Relaxed structures from a DFT study of an uncharged 180° domain wall in an SnS-type monolayer of SnS; at +2% strain along the armchair axis with the other axis held

They can include metastable forms, forms that only their symmetry keeps from distorting, and reference structures, such as a clean host or a free molecule. Many lattices were held, and may come from another functional.

A free-standing sheet (12 S and 12 Sn atoms), relaxed in r2SCAN+rVV10:
24
Lattice="4.4226 0 0 0 23.7884 0 0 0 17" pbc="T T F"
Sn 2.948 5.947 7.047
Sn 1.877 17.841 7.047
Sn 2.774 2.002 7.059
Sn 2.774 9.893 7.059
Sn 2.051 13.896 7.059
Sn 2.051 21.787 7.059
S 0.201 0 7.381
S 0.247 3.948 7.441
S 0.247 7.946 7.441
S 0.201 11.894 7.381
S 0.155 15.842 7.441
S 0.155 19.841 7.441
S 2.428 1.94 9.582
S 2.473 5.947 9.571
S 2.428 9.954 9.582
S 2.397 13.834 9.582
S 2.352 17.841 9.571
S 2.397 21.848 9.582
Sn 0.201 0 9.909
Sn 0.201 11.894 9.909
Sn 0.71 3.964 9.964
Sn 0.71 7.93 9.964
Sn 4.114 15.858 9.964
Sn 4.114 19.824 9.964

A free-standing sheet (12 S and 12 Sn atoms), relaxed in r2SCAN+rVV10:
24
Lattice="4.4226 0 0 0 23.7884 0 0 0 17" pbc="T T F"
Sn 2.65 1.982 7.029
Sn 2.65 5.947 7.029
Sn 2.65 9.912 7.029
Sn 2.65 13.877 7.029
Sn 2.65 17.841 7.029
Sn 2.65 21.806 7.029
S 4.386 0 7.445
S 4.386 3.965 7.445
S 4.386 7.929 7.445
S 4.386 11.894 7.445
S 4.386 15.859 7.445
S 4.386 19.824 7.445
S 2.174 1.982 9.555
S 2.174 5.947 9.555
S 2.174 9.912 9.555
S 2.174 13.877 9.555
S 2.174 17.841 9.555
S 2.174 21.806 9.555
Sn 0.439 0 9.971
Sn 0.439 3.965 9.971
Sn 0.439 7.929 9.971
Sn 0.439 11.894 9.971
Sn 0.439 15.859 9.971
Sn 0.439 19.824 9.971

A free-standing sheet (12 S and 12 Sn atoms), relaxed in r2SCAN+rVV10:
24
Lattice="4.4226 0 0 0 23.7884 0 0 0 17" pbc="T T F"
Sn 2.77 2.024 7.038
Sn 2.947 5.974 7.031
Sn 2.055 13.918 7.038
Sn 1.878 17.868 7.031
Sn 2.842 9.932 7.068
Sn 1.983 21.826 7.068
S 0.251 3.956 7.397
S 0.256 7.952 7.448
S 0.252 11.89 7.443
S 0.151 15.85 7.397
S 0.146 19.846 7.448
S 0.15 23.784 7.443
S 2.464 1.986 9.557
S 2.468 5.925 9.552
S 2.462 9.921 9.603
S 2.361 13.881 9.557
S 2.357 17.819 9.552
S 2.362 21.815 9.603
Sn 0.631 3.945 9.932
Sn 4.194 15.839 9.932
Sn 0.735 7.902 9.969
Sn 0.558 11.853 9.962
Sn 4.089 19.796 9.969
Sn 4.266 23.747 9.962

A free-standing sheet (20 S and 20 Sn atoms), relaxed in r2SCAN+rVV10:
40
Lattice="4.4226 0 0 0 39.6473 0 0 0 17" pbc="T T F"
Sn 2.958 5.955 7.038
Sn 2.964 9.912 7.035
Sn 2.958 13.868 7.038
Sn 1.867 25.779 7.038
Sn 1.861 29.735 7.035
Sn 1.867 33.692 7.038
Sn 2.777 2.005 7.055
Sn 2.777 17.819 7.055
Sn 2.048 21.828 7.055
Sn 2.048 37.643 7.055
S 0.201 0 7.376
S 0.249 3.952 7.439
S 0.279 7.932 7.45
S 0.279 11.892 7.45
S 0.249 15.872 7.439
S 0.201 19.824 7.376
S 0.153 23.775 7.439
S 0.123 27.756 7.45
S 0.123 31.715 7.45
S 0.153 35.696 7.439
S 2.429 1.941 9.578
S 2.482 5.945 9.564
S 2.49 9.912 9.562
S 2.482 13.878 9.564
S 2.429 17.882 9.578
S 2.396 21.765 9.578
S 2.342 25.769 9.564
S 2.334 29.735 9.562
S 2.342 33.702 9.564
S 2.396 37.706 9.578
Sn 0.201 0 9.904
Sn 0.201 19.824 9.904
Sn 0.715 3.967 9.961
Sn 0.752 7.932 9.977
Sn 0.752 11.892 9.977
Sn 0.715 15.856 9.961
Sn 4.11 23.791 9.961
Sn 4.073 27.755 9.977
Sn 4.073 31.716 9.977
Sn 4.11 35.68 9.961

A free-standing sheet (20 S and 20 Sn atoms), relaxed in r2SCAN+rVV10:
40
Lattice="4.4226 0 0 0 39.6473 0 0 0 17" pbc="T T F"
Sn 2.65 1.982 7.029
Sn 2.65 5.947 7.029
Sn 2.65 9.912 7.029
Sn 2.65 13.877 7.029
Sn 2.65 17.841 7.029
Sn 2.65 21.806 7.029
Sn 2.65 25.771 7.029
Sn 2.65 29.735 7.029
Sn 2.65 33.7 7.029
Sn 2.65 37.665 7.029
S 4.386 0 7.445
S 4.386 3.965 7.445
S 4.386 7.929 7.445
S 4.386 11.894 7.445
S 4.386 15.859 7.445
S 4.386 19.824 7.445
S 4.386 23.788 7.445
S 4.386 27.753 7.445
S 4.386 31.718 7.445
S 4.386 35.683 7.445
S 2.174 1.982 9.555
S 2.174 5.947 9.555
S 2.174 9.912 9.555
S 2.174 13.877 9.555
S 2.174 17.841 9.555
S 2.174 21.806 9.555
S 2.174 25.771 9.555
S 2.174 29.735 9.555
S 2.174 33.7 9.555
S 2.174 37.665 9.555
Sn 0.439 0 9.971
Sn 0.439 3.965 9.971
Sn 0.439 7.929 9.971
Sn 0.439 11.894 9.971
Sn 0.439 15.859 9.971
Sn 0.439 19.824 9.971
Sn 0.439 23.788 9.971
Sn 0.439 27.753 9.971
Sn 0.439 31.718 9.971
Sn 0.439 35.683 9.971

A free-standing sheet (20 S and 20 Sn atoms), relaxed in r2SCAN+rVV10:
40
Lattice="4.4226 0 0 0 39.6473 0 0 0 17" pbc="T T F"
Sn 2.77 2.019 7.037
Sn 2.951 5.972 7.013
Sn 2.968 9.924 7.024
Sn 2.968 13.882 7.043
Sn 2.055 21.843 7.037
Sn 1.873 25.796 7.013
Sn 1.856 29.748 7.024
Sn 1.857 33.706 7.043
Sn 2.846 17.849 7.078
Sn 1.978 37.673 7.078
S 0.254 3.955 7.388
S 0.283 7.94 7.429
S 0.283 11.899 7.449
S 0.253 19.814 7.445
S 0.149 23.779 7.388
S 0.119 27.763 7.429
S 0.119 31.723 7.449
S 0.149 39.638 7.445
S 0.26 15.872 7.467
S 0.142 35.696 7.467
S 2.471 5.934 9.533
S 2.354 25.757 9.533
S 2.464 1.992 9.555
S 2.495 9.907 9.551
S 2.494 13.866 9.571
S 2.465 17.851 9.612
S 2.361 21.816 9.555
S 2.33 29.731 9.551
S 2.331 33.69 9.571
S 2.36 37.675 9.612
Sn 0.635 3.957 9.922
Sn 4.189 23.781 9.922
Sn 0.757 7.924 9.957
Sn 0.757 11.882 9.976
Sn 0.74 15.834 9.987
Sn 0.559 19.787 9.963
Sn 4.068 27.747 9.957
Sn 4.068 31.706 9.976
Sn 4.084 35.657 9.987
Sn 4.266 39.61 9.963

A free-standing sheet (12 S and 12 Sn atoms), relaxed in PBEsol:
24
Lattice="4.1697 0 0 0 24.2683 0 0 0 17" pbc="T T F"
Sn 2.389 2.022 7.096
Sn 2.389 6.067 7.096
Sn 2.389 10.112 7.096
Sn 2.389 14.157 7.096
Sn 2.389 18.201 7.096
Sn 2.389 22.246 7.096
S 0.075 0 7.355
S 0.075 4.045 7.355
S 0.075 8.089 7.355
S 0.075 12.134 7.355
S 0.075 16.179 7.355
S 0.075 20.224 7.355
S 2.16 2.022 9.645
S 2.16 6.067 9.645
S 2.16 10.112 9.645
S 2.16 14.157 9.645
S 2.16 18.201 9.645
S 2.16 22.246 9.645
Sn 0.304 0 9.904
Sn 0.304 4.045 9.904
Sn 0.304 8.089 9.904
Sn 0.304 12.134 9.904
Sn 0.304 16.179 9.904
Sn 0.304 20.224 9.904

A free-standing sheet (12 S and 12 Sn atoms), relaxed in PBEsol:
24
Lattice="4.1697 0 0 0 24.2683 0 0 0 17" pbc="T T F"
Sn 2.273 2.022 7.121
Sn 2.271 6.067 7.121
Sn 2.272 10.112 7.121
Sn 2.276 14.156 7.121
Sn 2.278 18.201 7.121
Sn 2.277 22.246 7.121
S 0.19 0 7.33
S 0.19 4.044 7.33
S 0.19 8.089 7.33
S 0.189 12.134 7.33
S 0.189 16.179 7.33
S 0.189 20.224 7.33
S 2.274 2.022 9.67
S 2.275 6.067 9.67
S 2.275 10.112 9.67
S 2.275 14.156 9.67
S 2.274 18.201 9.67
S 2.274 22.246 9.67
Sn 0.191 0 9.879
Sn 0.187 4.045 9.879
Sn 0.186 8.09 9.879
Sn 0.188 12.134 9.879
Sn 0.192 16.179 9.879
Sn 0.193 20.224 9.879

A free-standing sheet (20 S and 20 Sn atoms), relaxed in PBEsol:
40
Lattice="4.1697 0 0 0 40.4472 0 0 0 17" pbc="T T F"
Sn 2.389 2.022 7.097
Sn 2.389 6.067 7.097
Sn 2.389 10.112 7.097
Sn 2.389 14.157 7.097
Sn 2.389 18.201 7.097
Sn 2.389 22.246 7.097
Sn 2.389 26.291 7.097
Sn 2.389 30.335 7.097
Sn 2.389 34.38 7.097
Sn 2.389 38.425 7.097
S 0.075 0 7.354
S 0.075 4.045 7.354
S 0.075 8.089 7.354
S 0.075 12.134 7.354
S 0.075 16.179 7.354
S 0.075 20.224 7.354
S 0.075 24.268 7.354
S 0.075 28.313 7.354
S 0.075 32.358 7.354
S 0.075 36.402 7.354
S 2.16 2.022 9.646
S 2.16 6.067 9.646
S 2.16 10.112 9.646
S 2.16 14.157 9.646
S 2.16 18.201 9.646
S 2.16 22.246 9.646
S 2.16 26.291 9.646
S 2.16 30.335 9.646
S 2.16 34.38 9.646
S 2.16 38.425 9.646
Sn 0.304 0 9.903
Sn 0.304 4.045 9.903
Sn 0.304 8.089 9.903
Sn 0.304 12.134 9.903
Sn 0.304 16.179 9.903
Sn 0.304 20.224 9.903
Sn 0.304 24.268 9.903
Sn 0.304 28.313 9.903
Sn 0.304 32.358 9.903
Sn 0.304 36.402 9.903

A free-standing sheet (20 S and 20 Sn atoms), relaxed in PBEsol:
40
Lattice="4.1697 0 0 0 40.4472 0 0 0 17" pbc="T T F"
Sn 2.313 2.022 7.117
Sn 2.434 6.065 7.112
Sn 2.482 10.111 7.107
Sn 2.465 14.158 7.109
Sn 2.382 18.204 7.115
Sn 2.236 22.245 7.117
Sn 2.115 26.289 7.112
Sn 2.067 30.335 7.107
Sn 2.084 34.382 7.109
Sn 2.167 38.427 7.115
S 0.187 0.003 7.333
S 0.196 4.038 7.335
S 0.203 8.085 7.342
S 0.205 12.136 7.344
S 0.2 16.186 7.339
S 0.192 20.227 7.333
S 0.183 24.262 7.335
S 0.176 28.308 7.342
S 0.174 32.36 7.344
S 0.179 36.409 7.339
S 2.277 2.019 9.667
S 2.285 6.06 9.661
S 2.29 10.11 9.656
S 2.288 14.161 9.658
S 2.281 18.208 9.665
S 2.272 22.243 9.667
S 2.264 26.284 9.661
S 2.259 30.333 9.656
S 2.261 34.385 9.658
S 2.268 38.432 9.665
Sn 0.151 0.001 9.883
Sn 0.297 4.042 9.885
Sn 0.38 8.088 9.891
Sn 0.397 12.135 9.893
Sn 0.349 16.181 9.888
Sn 0.228 20.224 9.883
Sn 0.082 24.266 9.885
Sn 4.168 28.311 9.891
Sn 4.152 32.358 9.893
Sn 0.03 36.405 9.888

A free-standing sheet (2 S and 2 Sn atoms), relaxed in LDA:
4
Lattice="4.1084 0 0 0 4.0012 0 0 0 17" pbc="T T F"
Sn 2.241 2.001 7.105
S 0.187 0 7.358
S 2.241 2.001 9.642
Sn 0.187 0 9.895

A free-standing sheet (12 S and 12 Sn atoms), relaxed in LDA:
24
Lattice="4.1084 0 0 0 24.0074 0 0 0 17" pbc="T T F"
Sn 2.341 2.001 7.084
Sn 2.341 6.002 7.084
Sn 2.341 10.003 7.084
Sn 2.341 14.004 7.084
Sn 2.341 18.006 7.084
Sn 2.341 22.007 7.084
S 0.087 0 7.38
S 0.087 4.001 7.38
S 0.087 8.002 7.38
S 0.087 12.004 7.38
S 0.087 16.005 7.38
S 0.087 20.006 7.38
S 2.141 2.001 9.62
S 2.141 6.002 9.62
S 2.141 10.003 9.62
S 2.141 14.004 9.62
S 2.141 18.006 9.62
S 2.141 22.007 9.62
Sn 0.286 0 9.916
Sn 0.286 4.001 9.916
Sn 0.286 8.002 9.916
Sn 0.286 12.004 9.916
Sn 0.286 16.005 9.916
Sn 0.286 20.006 9.916

A free-standing sheet (12 S and 12 Sn atoms), relaxed in LDA:
24
Lattice="4.1084 0 0 0 24.0074 0 0 0 17" pbc="T T F"
Sn 2.241 2 7.105
Sn 2.241 6.002 7.105
Sn 2.241 10.003 7.105
Sn 2.241 14.004 7.105
Sn 2.241 18.006 7.105
Sn 2.241 22.007 7.105
S 0.187 0 7.357
S 0.187 4.001 7.357
S 0.187 8.002 7.357
S 0.187 12.004 7.357
S 0.186 16.005 7.357
S 0.186 20.006 7.357
S 2.241 2.001 9.643
S 2.241 6.002 9.643
S 2.241 10.003 9.643
S 2.241 14.004 9.643
S 2.241 18.006 9.643
S 2.24 22.007 9.643
Sn 0.187 0 9.895
Sn 0.187 4.001 9.895
Sn 0.187 8.002 9.895
Sn 0.186 12.004 9.895
Sn 0.187 16.005 9.895
Sn 0.187 20.006 9.895

A free-standing sheet (20 S and 20 Sn atoms), relaxed in LDA:
40
Lattice="4.1084 0 0 0 40.0123 0 0 0 17" pbc="T T F"
Sn 2.341 2.001 7.084
Sn 2.341 6.002 7.084
Sn 2.341 10.003 7.084
Sn 2.341 14.004 7.084
Sn 2.341 18.006 7.084
Sn 2.341 22.007 7.084
Sn 2.341 26.008 7.084
Sn 2.341 30.009 7.084
Sn 2.341 34.01 7.084
Sn 2.341 38.012 7.084
S 0.087 0 7.38
S 0.087 4.001 7.38
S 0.087 8.002 7.38
S 0.087 12.004 7.38
S 0.087 16.005 7.38
S 0.087 20.006 7.38
S 0.087 24.007 7.38
S 0.087 28.009 7.38
S 0.087 32.01 7.38
S 0.087 36.011 7.38
S 2.141 2.001 9.62
S 2.141 6.002 9.62
S 2.141 10.003 9.62
S 2.141 14.004 9.62
S 2.141 18.006 9.62
S 2.141 22.007 9.62
S 2.141 26.008 9.62
S 2.141 30.009 9.62
S 2.141 34.01 9.62
S 2.141 38.012 9.62
Sn 0.286 0 9.916
Sn 0.286 4.001 9.916
Sn 0.286 8.002 9.916
Sn 0.286 12.004 9.916
Sn 0.286 16.005 9.916
Sn 0.286 20.006 9.916
Sn 0.286 24.007 9.916
Sn 0.286 28.009 9.916
Sn 0.286 32.01 9.916
Sn 0.286 36.011 9.916

A free-standing sheet (20 S and 20 Sn atoms), relaxed in LDA:
40
Lattice="4.1084 0 0 0 40.0123 0 0 0 17" pbc="T T F"
Sn 2.265 2 7.103
Sn 2.344 6.001 7.101
Sn 2.384 10.003 7.098
Sn 2.369 14.005 7.099
Sn 2.311 18.006 7.102
Sn 2.217 22.006 7.103
Sn 2.138 26.007 7.101
Sn 2.098 30.009 7.098
Sn 2.113 34.011 7.099
Sn 2.171 38.013 7.102
S 0.185 0.001 7.359
S 0.191 3.999 7.36
S 0.195 8 7.363
S 0.196 12.005 7.364
S 0.193 16.008 7.361
S 0.188 20.007 7.359
S 0.182 24.005 7.36
S 0.178 28.006 7.363
S 0.177 32.011 7.364
S 0.18 36.014 7.361
S 2.242 2 9.641
S 2.247 5.999 9.639
S 2.251 10.002 9.636
S 2.249 14.007 9.637
S 2.245 18.008 9.64
S 2.24 22.006 9.641
S 2.235 26.005 9.639
S 2.231 30.008 9.636
S 2.233 34.013 9.637
S 2.237 38.014 9.64
Sn 0.162 0 9.897
Sn 0.257 4 9.898
Sn 0.315 8.002 9.901
Sn 0.33 12.004 9.902
Sn 0.29 16.006 9.899
Sn 0.211 20.007 9.897
Sn 0.117 24.007 9.898
Sn 0.059 28.008 9.901
Sn 0.044 32.01 9.902
Sn 0.083 36.012 9.899
